Relaxed structures from a DFT study of interstitial C at the asymmetric 52.2° grain boundary (3 -4 0)/(2 -11 10) (Σ75) in fcc Rh

They can include metastable forms and reference structures, such as a clean host or a free molecule. Learned potentials proposed many of the starting structures, and made any amorphous part.

The boundary with its guests taken out again (Rh234), relaxed in r2SCAN:
234
Lattice="9.6897 0 -0.0024 2.2361 11.1804 0.0018 4.5103 3.0661 30.2245" pbc="T T T"
Rh 3.544 0.262 0.193
Rh 4.291 3.988 0.196
Rh 5.024 7.71 0.181
Rh 0.935 0.782 0.579
Rh 1.678 4.509 0.579
Rh 2.426 8.237 0.562
Rh 8.012 1.302 0.945
Rh 9.499 8.756 0.925
Rh 8.764 5.04 0.962
Rh 5.409 1.83 1.329
Rh 6.149 5.556 1.334
Rh 6.888 9.274 1.332
Rh 2.801 2.351 1.716
Rh 3.537 6.065 1.703
Rh 4.29 9.81 1.714
Rh 9.873 2.871 2.093
Rh 10.623 6.601 2.083
Rh 11.368 10.32 2.078
Rh 7.27 3.397 2.477
Rh 8.006 7.128 2.468
Rh 8.75 10.839 2.454
Rh 5.39 7.634 2.846
Rh 6.149 11.381 2.841
Rh 4.657 3.915 2.855
Rh 1.308 0.721 3.246
Rh 2.048 4.416 3.247
Rh 2.801 8.163 3.211
Rh 8.369 1.227 3.578
Rh 9.129 4.968 3.612
Rh 9.882 8.678 3.586
Rh 5.783 1.76 4.011
Rh 6.517 5.488 4.001
Rh 7.238 9.204 3.984
Rh 3.173 2.275 4.385
Rh 3.904 5.979 4.366
Rh 4.658 9.767 4.357
Rh 11.015 6.507 4.725
Rh 11.764 10.234 4.738
Rh 10.24 2.779 4.754
Rh 8.376 7.056 5.107
Rh 9.094 10.736 5.074
Rh 7.635 3.347 5.191
Rh 5.04 3.824 5.491
Rh 5.763 7.571 5.525
Rh 6.546 11.34 5.488
Rh 3.201 8.095 5.844
Rh 1.715 0.706 5.993
Rh 2.367 4.269 5.976
Rh 8.737 1.044 6.148
Rh 10.292 8.576 6.207
Rh 9.483 4.925 6.269
Rh 6.853 5.5 6.643
Rh 6.2 1.755 6.739
Rh 7.641 9.123 6.681
Rh 5.125 9.675 6.931
Rh 4.262 5.852 7.035
Rh 10.149 2.729 7.363
Rh 11.427 6.478 7.352
Rh 12.2 10.243 7.521
Rh 9.549 10.524 7.614
Rh 8.825 6.95 7.693
Rh 4.003 3.304 7.797
Rh 6.491 11.744 8.005
Rh 7.797 3.913 8.27
Rh 6.256 7.55 8.351
Rh 3.709 7.97 8.383
Rh 8.133 1.444 8.594
Rh 11.47 4.472 8.839
Rh 10.741 8.49 8.795
Rh 2.142 1.794 8.936
Rh 5.48 5.085 9.224
Rh 4.602 10.375 9.262
Rh 5.814 2.391 9.408
Rh 8.463 8.373 9.742
Rh 8.332 10.978 9.719
Rh 9.163 5.606 9.83
Rh 9.617 2.997 9.984
Rh 12.119 11.486 10.098
Rh 3.236 6.221 10.286
Rh 3.619 3.542 10.425
Rh 12.523 8.915 10.502
Rh 6.163 12.04 10.662
Rh 6.845 6.726 10.818
Rh 6.436 9.38 10.77
Rh 7.293 4.077 10.926
Rh 7.685 1.41 11.155
Rh 10.224 9.918 11.214
Rh 10.6 7.306 11.295
Rh 11.047 4.667 11.448
Rh 11.414 1.961 11.626
Rh 5.044 5.182 11.936
Rh 4.663 7.829 11.931
Rh 4.303 10.511 11.872
Rh 5.429 2.521 12.108
Rh 8.035 11.024 12.309
Rh 8.374 8.371 12.403
Rh 8.767 5.729 12.461
Rh 9.153 3.066 12.618
Rh 11.736 11.574 12.786
Rh 12.48 6.281 12.978
Rh 12.124 8.93 13.009
Rh 3.178 3.606 13.107
Rh 5.804 12.142 13.314
Rh 6.171 9.473 13.448
Rh 6.539 6.813 13.521
Rh 6.901 4.165 13.618
Rh 7.277 1.494 13.785
Rh 9.881 10.01 13.935
Rh 10.252 7.362 14.036
Rh 10.623 4.705 14.124
Rh 11.004 2.039 14.272
Rh 13.619 10.571 14.48
Rh 4.672 5.25 14.599
Rh 4.306 7.906 14.587
Rh 5.057 2.603 14.787
Rh 7.661 11.119 14.962
Rh 8.022 8.458 15.069
Rh 8.406 5.795 15.156
Rh 8.767 3.134 15.263
Rh 11.371 11.65 15.438
Rh 12.123 6.347 15.638
Rh 11.756 9.003 15.626
Rh 2.809 3.681 15.745
Rh 5.424 12.214 15.953
Rh 5.806 9.548 16.101
Rh 6.177 6.89 16.189
Rh 6.547 4.243 16.289
Rh 9.152 12.759 16.44
Rh 9.527 10.088 16.607
Rh 9.89 7.44 16.704
Rh 10.257 4.78 16.777
Rh 10.624 2.111 16.911
Rh 13.251 10.647 17.118
Rh 4.304 5.323 17.216
Rh 3.948 7.971 17.247
Rh 4.693 2.679 17.439
Rh 7.275 11.187 17.607
Rh 8.055 5.882 17.822
Rh 7.661 8.524 17.764
Rh 8.393 3.229 17.916
Rh 11 11.732 18.117
Rh 11.765 6.424 18.294
Rh 11.384 9.071 18.289
Rh 12.125 3.742 18.353
Rh 5.014 12.292 18.599
Rh 5.382 9.586 18.777
Rh 5.829 6.947 18.93
Rh 6.205 4.334 19.011
Rh 8.743 12.843 19.07
Rh 9.135 10.176 19.299
Rh 9.583 7.527 19.407
Rh 9.992 4.873 19.455
Rh 10.265 2.213 19.563
Rh 3.906 5.338 19.723
Rh 12.81 10.711 19.8
Rh 13.193 8.032 19.939
Rh 4.309 2.767 20.127
Rh 6.811 11.255 20.241
Rh 7.266 8.647 20.395
Rh 8.097 3.275 20.506
Rh 7.966 5.88 20.483
Rh 10.614 11.862 20.817
Rh 11.826 3.878 20.963
Rh 10.948 9.168 21.001
Rh 14.286 12.459 21.289
Rh 5.687 5.763 21.43
Rh 4.959 9.781 21.386
Rh 8.295 12.809 21.63
Rh 12.719 6.283 21.842
Rh 10.173 6.703 21.874
Rh 8.632 10.34 21.955
Rh 9.937 2.509 22.22
Rh 12.425 10.949 22.428
Rh 7.603 7.303 22.532
Rh 6.879 3.729 22.611
Rh 4.228 4.01 22.704
Rh 5.002 7.775 22.873
Rh 6.28 11.524 22.862
Rh 12.166 8.401 23.19
Rh 11.304 4.578 23.294
Rh 8.787 5.13 23.544
Rh 10.229 12.498 23.486
Rh 9.575 8.753 23.582
Rh 6.137 5.677 24.018
Rh 6.945 9.328 23.956
Rh 7.691 13.208 24.077
Rh 14.062 9.984 24.249
Rh 14.714 13.547 24.232
Rh 13.228 6.158 24.381
Rh 9.883 2.913 24.737
Rh 10.666 6.682 24.7
Rh 11.389 10.429 24.734
Rh 8.794 10.906 25.034
Rh 8.053 7.197 25.118
Rh 7.335 3.517 25.151
Rh 4.665 4.019 25.487
Rh 5.413 7.746 25.5
Rh 6.188 11.474 25.471
Rh 13.255 11.978 25.84
Rh 11.77 4.486 25.868
Rh 12.525 8.274 25.859
Rh 9.19 5.049 26.241
Rh 9.912 8.765 26.224
Rh 10.645 12.493 26.214
Rh 6.547 5.575 26.639
Rh 7.299 9.285 26.613
Rh 8.06 13.026 26.647
Rh 13.627 6.09 27.014
Rh 14.38 9.837 26.978
Rh 15.121 13.532 26.978
Rh 10.279 2.872 27.384
Rh 11.039 6.619 27.379
Rh 11.772 10.338 27.37
Rh 9.159 10.856 27.748
Rh 7.679 3.414 27.771
Rh 8.423 7.125 27.757
Rh 5.06 3.933 28.147
Rh 5.805 7.652 28.142
Rh 6.556 11.382 28.132
Rh 12.139 4.443 28.511
Rh 12.892 8.188 28.522
Rh 13.628 11.902 28.509
Rh 9.541 4.979 28.893
Rh 10.28 8.697 28.891
Rh 11.019 12.423 28.896
Rh 6.93 5.497 29.3
Rh 7.664 9.213 29.263
Rh 8.417 12.951 29.28
Rh 14.75 9.744 29.646
Rh 15.493 13.471 29.646
Rh 14.003 6.016 29.663
Rh 11.405 6.543 30.044
Rh 12.137 10.265 30.029
Rh 12.884 13.991 30.032
